Relaxed point defects in Pb3VPO8 (R3m)

Each is one defect in a periodic cell, named by the atoms that it adds and removes. Nearby atoms may have rearranged, and its site needn't be the most stable one. Unless it was free, the lattice is the bulk crystal's, which may come from another functional.

Bi in place of one Pb atom (BiO48P6Pb17V6, charge +1), loosely relaxed in r2SCAN+rVV10:
78
Lattice="-2.776 -8.0136 6.7384 -8.328 1.6027 6.7384 -8.328 -1.6027 -6.7384" pbc="T T T"
O -8.081 -3.396 -4.005
O -10.645 -3.144 -2.683
Bi -8.687 -1.642 -2.456
O -8.494 -5.222 -2.278
V -5.611 -3.164 -1.036
V -11.097 -3.138 -1.023
O -7.298 -2.761 -0.93
O -12.683 -2.56 -0.715
O -9.712 -7.284 -0.387
O -11.107 -4.75 -0.437
O -9.916 -2.126 -0.299
O -4.608 -2.071 -0.183
Pb -7.991 -5.003 0.02
Pb -13.75 -4.542 0.033
Pb -10.933 -6.214 1.664
Pb -8.424 -1.747 1.744
Pb -3.016 -1.622 1.676
Pb -14.094 -1.46 1.807
O -12.269 -3.844 2.234
O -6.801 -3.756 2.248
O -12.577 -8.713 2.3
O -8.583 -6.631 2.372
O -15.363 -4.055 2.446
O -9.754 -3.925 2.384
O -13.994 -6.599 2.489
O -4.288 -3.936 2.451
O -10.892 -1.709 2.465
O -5.373 -1.69 2.587
O -9.675 -8.898 2.717
P -13.844 -8.075 2.94
P -11.027 -3.188 2.896
P -8.402 -8.033 2.994
P -16.624 -3.315 2.964
P -5.546 -3.178 2.951
O -11.39 -6.236 4
O -16.77 -6.733 4.065
O -5.756 -6.321 4.072
O -13.426 -1.571 4.089
O -8.137 -1.477 4.05
Pb -13.543 -4.786 4.218
Pb -11.308 0.027 4.237
Pb -5.847 0.154 4.216
Pb -8.073 -4.879 4.252
Pb -2.581 -4.748 4.29
O -11.155 -3.32 4.419
O -13.644 -8.176 4.466
O -8.166 -7.897 4.501
O -5.717 -3.369 4.468
V -11.11 -6.46 5.662
V -8.389 -1.582 5.733
V -16.643 -6.486 5.751
V -5.539 -6.39 5.764
O -10.815 -8.131 6.024
O -15.23 -5.616 6.214
O -9.736 -5.592 6.205
O -8.379 -3.238 6.234
O -9.947 -1.003 6.199
O -5.377 -8.016 6.315
O -4.079 -5.628 6.262
O -13.861 -3.165 6.326
O -16.548 -8.035 6.459
O -12.501 -5.864 6.465
O -6.927 -5.671 6.466
O -7.11 -0.763 6.522
Pb -2.984 -7.808 6.813
Pb -10.752 -3.285 6.795
Pb -8.478 -7.812 6.861
Pb -13.995 -7.86 6.976
Pb -13.582 -4.676 8.517
Pb -8.013 -4.732 8.539
O -10.028 -7.145 8.974
O -9.535 -2.234 8.954
O -15.527 -7.147 9.076
O -6.765 -7.249 9.206
O -12.545 -7.059 9.176
O -11.248 -4.926 9.165
P -11.212 -6.413 9.632
O -11.083 -6.476 11.165

Bi in place of one Pb atom (BiO48P6Pb17V6, charge -1), loosely relaxed in r2SCAN+rVV10:
78
Lattice="-2.776 -8.0136 6.7384 -8.328 1.6027 6.7384 -8.328 -1.6027 -6.7384" pbc="T T T"
O -11.022 -3.009 -2.622
Pb -8.503 -1.831 -2.497
O -8.301 -4.542 -2.334
V -5.556 -3.222 -0.944
V -11.147 -3.076 -0.927
O -9.573 -6.803 -0.634
O -11.507 -4.689 -0.47
O -6.973 -2.367 -0.504
O -2.372 -0.126 -0.533
O -12.318 -1.947 -0.358
O -9.621 -2.654 -0.254
O -4.279 -2.276 -0.274
Pb -13.825 -4.902 0.133
Pb -8.318 -4.786 0.101
Pb -5.819 -0.088 0.055
Pb -11.063 -6.975 1.591
Pb -2.826 -1.711 1.609
Pb -13.861 -1.595 1.648
Pb -8.489 -1.658 1.84
O -12.321 -3.896 2.24
O -16.555 -1.804 2.182
O -4.375 -3.872 2.279
O -12.672 -8.694 2.387
O -14.011 -6.559 2.428
O -8.304 -6.634 2.367
O -6.9 -3.765 2.35
O -10.936 -1.795 2.423
O -5.535 -1.65 2.417
O -15.441 -4.065 2.472
O -9.738 -3.961 2.45
O -9.6 -8.771 2.593
P -8.266 -8.066 2.946
P -11.056 -3.281 2.883
P -16.645 -3.194 2.886
P -5.594 -3.125 2.885
P -13.922 -8.012 2.983
O -11.334 -6.338 3.954
O -16.564 -6.605 4.087
O -5.701 -6.251 4.065
O -13.675 -1.65 4.112
Pb -8.147 -4.952 4.243
Pb -13.663 -4.78 4.167
O -8.15 -1.286 4.173
Pb -5.587 0.014 4.198
Pb -2.92 -4.725 4.289
Pb -11.241 -0.159 4.301
O -11.222 -3.343 4.41
O -5.55 -3.21 4.409
O -13.836 -7.988 4.508
O -8.088 -8.006 4.477
V -11.157 -6.451 5.639
V -5.552 -6.505 5.742
V -16.716 -6.41 5.754
V -8.213 -1.518 5.846
O -11.11 -8.083 6.194
O -9.708 -5.706 6.183
O -4.28 -5.512 6.289
O -8.372 -3.249 6.281
O -17.148 -7.95 6.445
O -15.223 -5.882 6.389
O -12.51 -5.692 6.378
O -14.045 -3.235 6.374
O -9.923 -1.164 6.381
O -6.996 -5.969 6.488
O -6.595 -1.223 6.485
Bi -8.355 1.269 6.569
Pb -10.713 -3.309 6.756
Pb -13.841 -7.832 6.896
Pb -13.699 -4.634 8.381
Pb -8.139 -4.873 8.499
O -11.262 -4.886 9.003
O -15.421 -7.267 9.078
O -6.86 -7.15 9.22
O -9.846 -6.969 9.212
O -9.631 -2.281 9.194
O -12.356 -7.138 9.334
P -11.137 -6.268 9.681
O -11.08 -5.923 11.2

Bi in place of one Pb atom (BiO48P6Pb17V6, charge -2, atomic moments summing to 0.9 μB), loosely relaxed in r2SCAN+rVV10:
78
Lattice="-2.776 -8.0136 6.7384 -8.328 1.6027 6.7384 -8.328 -1.6027 -6.7384" pbc="T T T"
O -11.013 -3.007 -2.619
Pb -8.512 -1.828 -2.466
O -8.284 -4.551 -2.322
V -5.541 -3.184 -0.948
V -11.154 -3.066 -0.925
O -9.602 -6.775 -0.563
O -11.545 -4.68 -0.485
O -6.965 -2.341 -0.515
O -12.314 -1.926 -0.362
O -9.615 -2.689 -0.253
O -4.284 -2.219 -0.273
Pb -13.843 -4.912 0.146
Pb -8.305 -4.872 0.098
Pb -5.783 -0.054 0.074
Pb -11.048 -6.978 1.564
Pb -2.831 -1.717 1.62
Pb -13.845 -1.579 1.597
Pb -8.505 -1.662 1.791
O -12.315 -3.908 2.238
O -16.539 -1.818 2.195
O -6.889 -3.761 2.339
O -4.366 -3.846 2.296
O -12.653 -8.707 2.377
O -14.016 -6.577 2.437
O -8.3 -6.627 2.373
O -10.929 -1.812 2.428
O -5.54 -1.634 2.427
O -15.445 -4.097 2.496
O -9.736 -3.98 2.452
O -9.606 -8.753 2.628
P -11.055 -3.298 2.88
P -16.637 -3.203 2.898
P -5.595 -3.107 2.892
P -8.265 -8.057 2.956
P -13.906 -8.035 2.97
O -11.336 -6.365 3.955
O -16.536 -6.852 4.073
O -5.687 -6.24 4.054
O -13.647 -1.612 4.111
Pb -8.132 -4.934 4.243
Pb -13.664 -4.779 4.225
O -8.183 -1.269 4.157
Pb -5.589 0.112 4.207
Pb -11.242 -0.164 4.298
Pb -2.915 -4.743 4.367
O -11.217 -3.364 4.41
O -5.581 -3.213 4.417
O -13.814 -8.029 4.496
O -8.055 -7.999 4.482
V -11.144 -6.464 5.632
V -5.571 -6.506 5.731
V -16.731 -6.435 5.744
V -8.225 -1.503 5.828
O -11.102 -8.086 6.206
O -5.214 -8.136 6.187
O -9.692 -5.713 6.158
O -15.186 -5.77 6.309
O -4.29 -5.526 6.3
O -8.377 -3.239 6.254
O -12.484 -5.674 6.375
O -13.979 -3.201 6.367
O -9.944 -1.178 6.368
O -17.224 -7.997 6.509
O -7.009 -5.95 6.466
O -6.6 -1.236 6.474
Bi -8.344 1.237 6.574
Pb -10.695 -3.326 6.754
Pb -13.909 -7.706 6.882
Pb -13.688 -4.584 8.382
Pb -8.141 -4.854 8.575
O -11.253 -4.883 8.997
O -15.433 -7.262 9.065
O -6.826 -7.193 9.188
O -9.882 -6.99 9.183
O -9.623 -2.293 9.215
O -12.389 -7.117 9.309
P -11.156 -6.269 9.667
O -11.101 -5.943 11.191

Bi in place of one Pb atom (BiO48P6Pb17V6, atomic moments summing to 0.9 μB), loosely relaxed in r2SCAN+rVV10:
78
Lattice="-2.776 -8.0136 6.7384 -8.328 1.6027 6.7384 -8.328 -1.6027 -6.7384" pbc="T T T"
O -8.054 -3.365 -3.952
O -10.536 -3.045 -2.661
Bi -8.794 -1.625 -2.353
O -8.51 -5.222 -2.267
V -11.187 -3.178 -0.97
V -5.633 -3.138 -1.05
O -7.328 -2.749 -0.902
O -12.832 -2.657 -0.657
O -11.108 -4.857 -0.465
O -9.695 -7.352 -0.353
O -9.95 -1.988 -0.35
O -4.643 -2.077 -0.156
Pb -7.989 -4.958 0.022
Pb -11.277 -9.419 0.132
Pb -13.598 -4.801 0.055
Pb -10.834 -6.295 1.709
Pb -8.483 -1.695 1.716
Pb -2.976 -1.622 1.802
Pb -14.112 -1.514 1.758
O -12.277 -3.852 2.22
O -6.773 -3.745 2.208
O -12.632 -8.722 2.297
O -9.62 -8.841 2.443
O -14.016 -6.585 2.428
O -8.51 -6.574 2.382
O -9.764 -3.942 2.375
O -15.371 -4.027 2.457
O -4.269 -3.988 2.474
O -10.892 -1.73 2.509
O -5.293 -1.728 2.689
P -13.882 -8.052 2.914
P -8.385 -8.033 2.912
P -11.04 -3.221 2.898
P -16.623 -3.278 2.983
P -5.527 -3.226 2.963
O -5.787 -6.462 4.048
O -11.355 -6.348 4.013
O -16.78 -6.652 4.061
O -13.43 -1.515 4.078
O -8.061 -1.486 4.081
Pb -13.541 -4.807 4.241
Pb -11.353 0.073 4.215
Pb -8.054 -4.811 4.278
Pb -2.522 -4.837 4.321
Pb -5.849 0.116 4.269
O -13.698 -8.089 4.445
O -8.283 -8.005 4.444
O -11.184 -3.41 4.416
O -5.757 -3.488 4.465
V -16.599 -6.479 5.747
V -11.083 -6.433 5.69
V -5.56 -6.44 5.739
V -8.416 -1.53 5.748
O -10.042 -1.077 6.083
O -10.857 -8.062 6.207
O -15.222 -5.558 6.193
O -9.693 -5.558 6.186
O -4.135 -5.602 6.206
O -5.382 -8.033 6.346
O -13.873 -3.152 6.286
O -8.33 -3.167 6.299
O -16.404 -8.042 6.414
O -12.468 -5.742 6.426
O -6.951 -5.706 6.429
O -7.331 -0.485 6.569
Pb -10.772 -3.274 6.794
Pb -8.46 -7.82 6.873
Pb -13.951 -7.879 6.953
Pb -13.589 -4.701 8.497
Pb -8.021 -4.692 8.514
O -15.448 -7.081 9.047
O -9.955 -7.127 8.995
O -9.54 -2.168 8.958
O -12.47 -7.135 9.147
O -11.248 -4.953 9.104
O -6.814 -7.226 9.211
P -11.174 -6.422 9.616
O -11.087 -6.423 11.151

Bi in place of one Pb atom (BiO48P6Pb17V6, charge +1), loosely relaxed in HSE06:
78
Lattice="-2.776 -8.0136 6.7384 -8.328 1.6027 6.7384 -8.328 -1.6027 -6.7384" pbc="T T T"
O -8.079 -3.407 -3.993
O -10.657 -3.136 -2.678
Bi -8.684 -1.653 -2.456
O -8.494 -5.222 -2.274
V -5.61 -3.167 -1.041
V -11.091 -3.143 -1.029
O -7.286 -2.769 -0.941
O -12.668 -2.575 -0.738
O -11.094 -4.742 -0.452
O -9.709 -7.305 -0.393
O -9.928 -2.136 -0.308
O -4.625 -2.075 -0.196
Pb -7.963 -5.01 -0.013
Pb -13.727 -4.527 -0.001
Pb -10.908 -6.205 1.677
Pb -3.05 -1.622 1.691
Pb -8.451 -1.751 1.78
Pb -14.123 -1.441 1.825
O -12.579 -8.709 2.321
O -12.267 -3.848 2.259
O -6.803 -3.754 2.276
O -8.595 -6.635 2.39
O -9.76 -3.92 2.403
O -13.995 -6.606 2.509
O -15.366 -4.054 2.458
O -4.293 -3.93 2.473
O -10.894 -1.718 2.481
O -5.373 -1.697 2.604
O -9.676 -8.897 2.733
P -11.03 -3.191 2.91
P -13.842 -8.077 2.955
P -8.411 -8.034 3.005
P -16.623 -3.319 2.973
P -5.549 -3.179 2.966
O -11.37 -6.24 4.002
O -16.765 -6.716 4.073
O -5.742 -6.329 4.072
O -13.442 -1.577 4.093
O -8.15 -1.48 4.064
Pb -8.071 -4.882 4.248
Pb -13.533 -4.797 4.208
Pb -11.316 0.022 4.218
Pb -5.845 0.161 4.202
Pb -2.566 -4.757 4.284
O -11.149 -3.321 4.429
O -13.652 -8.169 4.477
O -8.177 -7.894 4.507
O -5.716 -3.365 4.478
V -16.648 -6.494 5.749
V -11.111 -6.46 5.652
V -8.382 -1.574 5.735
V -5.546 -6.386 5.752
O -10.821 -8.115 6.013
O -15.245 -5.631 6.205
O -9.745 -5.599 6.183
O -4.093 -5.634 6.236
O -8.381 -3.221 6.221
O -9.927 -1.005 6.192
O -5.384 -7.996 6.301
O -13.864 -3.154 6.313
O -16.538 -8.032 6.442
O -12.494 -5.871 6.442
O -6.92 -5.675 6.45
O -7.11 -0.769 6.507
Pb -8.495 -7.811 6.819
Pb -3.007 -7.794 6.776
Pb -10.713 -3.285 6.759
Pb -14 -7.85 6.932
Pb -13.55 -4.668 8.531
Pb -7.975 -4.729 8.558
O -10.023 -7.138 8.998
O -9.532 -2.239 8.974
O -15.541 -7.149 9.097
O -6.765 -7.237 9.221
O -12.538 -7.061 9.181
O -11.257 -4.934 9.175
P -11.213 -6.413 9.638
O -11.094 -6.465 11.168

Bi in place of one Pb atom (BiO48P6Pb17V6, atomic moments summing to 0.9 μB), loosely relaxed in HSE06:
78
Lattice="-2.776 -8.0136 6.7384 -8.328 1.6027 6.7384 -8.328 -1.6027 -6.7384" pbc="T T T"
O -8.049 -3.395 -3.95
O -10.532 -3.086 -2.679
Bi -8.781 -1.67 -2.378
O -8.505 -5.228 -2.253
V -5.633 -3.156 -1.054
V -11.136 -3.134 -0.999
O -7.317 -2.777 -0.922
O -12.753 -2.581 -0.621
O -11.225 -4.823 -0.504
O -9.701 -7.311 -0.388
O -9.938 -1.98 -0.337
O -4.66 -2.08 -0.19
Pb -7.955 -5 0.01
Pb -13.586 -4.646 0.025
Pb -10.858 -6.272 1.689
Pb -8.47 -1.72 1.734
Pb -3.014 -1.64 1.798
Pb -14.141 -1.459 1.775
O -12.615 -8.722 2.305
O -12.264 -3.879 2.268
O -6.784 -3.754 2.256
O -8.533 -6.587 2.375
O -9.758 -3.928 2.37
O -9.625 -8.845 2.547
O -14 -6.602 2.471
O -15.372 -4.049 2.486
O -4.278 -3.947 2.481
O -10.905 -1.737 2.475
O -5.336 -1.715 2.656
P -13.865 -8.071 2.929
P -8.387 -8.015 2.949
P -11.026 -3.214 2.9
P -16.624 -3.303 2.999
P -5.538 -3.205 2.975
O -11.334 -6.302 4.012
O -16.758 -6.688 4.063
O -5.746 -6.396 4.052
O -13.446 -1.546 4.084
O -8.138 -1.492 4.077
Pb -13.535 -4.82 4.217
Pb -11.333 0.02 4.196
Pb -8.062 -4.825 4.271
Pb -2.562 -4.783 4.347
Pb -5.837 0.131 4.263
O -11.125 -3.348 4.419
O -13.681 -8.131 4.454
O -8.248 -7.921 4.469
O -5.735 -3.418 4.481
V -16.629 -6.474 5.733
V -11.086 -6.446 5.676
V -5.557 -6.426 5.731
V -8.414 -1.546 5.742
O -10.806 -8.072 6.13
O -9.991 -1.03 6.15
O -4.109 -5.673 6.224
O -15.248 -5.582 6.187
O -9.727 -5.561 6.19
O -5.407 -8.025 6.297
O -8.38 -3.184 6.272
O -13.874 -3.15 6.292
O -16.491 -8.012 6.424
O -12.483 -5.825 6.42
O -6.939 -5.705 6.418
O -7.255 -0.591 6.526
Pb -8.459 -7.818 6.833
Pb -3.007 -7.833 6.795
Pb -10.737 -3.27 6.772
Pb -13.976 -7.912 6.909
Pb -13.554 -4.714 8.511
Pb -7.984 -4.697 8.528
O -9.978 -7.14 9.017
O -9.53 -2.197 8.978
O -15.468 -7.094 9.093
O -11.266 -4.967 9.128
O -6.792 -7.232 9.219
O -12.488 -7.13 9.164
P -11.189 -6.43 9.628
O -11.096 -6.443 11.16

Bi in place of one Pb atom (BiO48P6Pb17V6, charge -1), loosely relaxed in HSE06:
78
Lattice="-2.776 -8.0136 6.7384 -8.328 1.6027 6.7384 -8.328 -1.6027 -6.7384" pbc="T T T"
O -8.131 -3.458 -4.067
O -11.362 -3.777 -2.743
Bi -8.776 -1.76 -2.179
V -10.899 -3.248 -1.165
V -5.598 -3.174 -1.001
O -7.253 -2.752 -0.708
O -12.395 -2.399 -0.578
O -9.714 -7.323 -0.497
O -10.526 -4.708 -0.37
O -4.533 -2.062 -0.282
O -9.846 -1.998 -0.194
Pb -11.264 -9.273 0.042
Pb -13.749 -4.204 -0.048
Pb -8.137 -5.013 0.067
Pb -11.384 -0.358 0.203
Pb -11.066 -6.185 1.739
Pb -8.4 -1.7 1.729
Pb -3.01 -1.658 1.714
Pb -14.258 -1.352 1.895
O -12.592 -8.838 2.303
O -8.503 -6.562 2.336
O -15.359 -4.071 2.275
O -12.237 -4.01 2.277
O -6.909 -3.766 2.252
O -4.399 -3.898 2.361
O -11.08 -1.759 2.423
O -5.552 -1.673 2.426
O -9.52 -8.85 2.486
O -13.929 -6.689 2.525
O -9.757 -3.876 2.5
P -13.816 -8.165 2.933
P -11.083 -3.217 2.925
P -5.641 -3.146 2.872
P -8.366 -7.957 2.975
P -16.554 -3.37 2.962
O -16.58 -6.805 4.039
O -11.331 -6.367 4.058
O -5.656 -6.171 4.081
O -13.604 -1.573 4.089
O -8.543 -1.384 4.109
Pb -2.829 -4.622 4.153
Pb -5.721 0.187 4.157
Pb -8.084 -4.851 4.251
Pb -11.141 -0.1 4.252
Pb -13.663 -4.782 4.387
O -11.247 -3.25 4.447
O -5.801 -3.235 4.397
O -13.666 -8.33 4.46
O -8.372 -7.793 4.492
O -16.453 -3.638 4.457
V -16.629 -6.493 5.71
V -11.111 -6.418 5.726
V -5.525 -6.342 5.754
V -8.438 -1.574 5.777
O -5.318 -7.974 6.179
O -15.254 -5.628 6.236
O -9.739 -5.529 6.208
O -8.409 -3.221 6.198
O -10.865 -7.999 6.313
O -13.722 -3.147 6.319
O -16.626 -8.024 6.438
O -6.969 -5.763 6.445
O -12.449 -5.61 6.406
O -4.124 -5.565 6.362
O -6.982 -0.861 6.379
O -9.866 -0.962 6.451
Pb -8.466 -7.828 6.814
Pb -10.868 -3.409 6.827
Pb -13.764 -4.999 8.463
Pb -7.914 -4.723 8.51
O -9.954 -7.083 9.063
O -11.235 -4.9 9.111
O -9.53 -2.358 9.144
O -6.763 -7.294 9.19
O -12.477 -7.032 9.222
O -15.362 -7 9.27
P -11.158 -6.341 9.656
O -11.047 -6.342 11.181
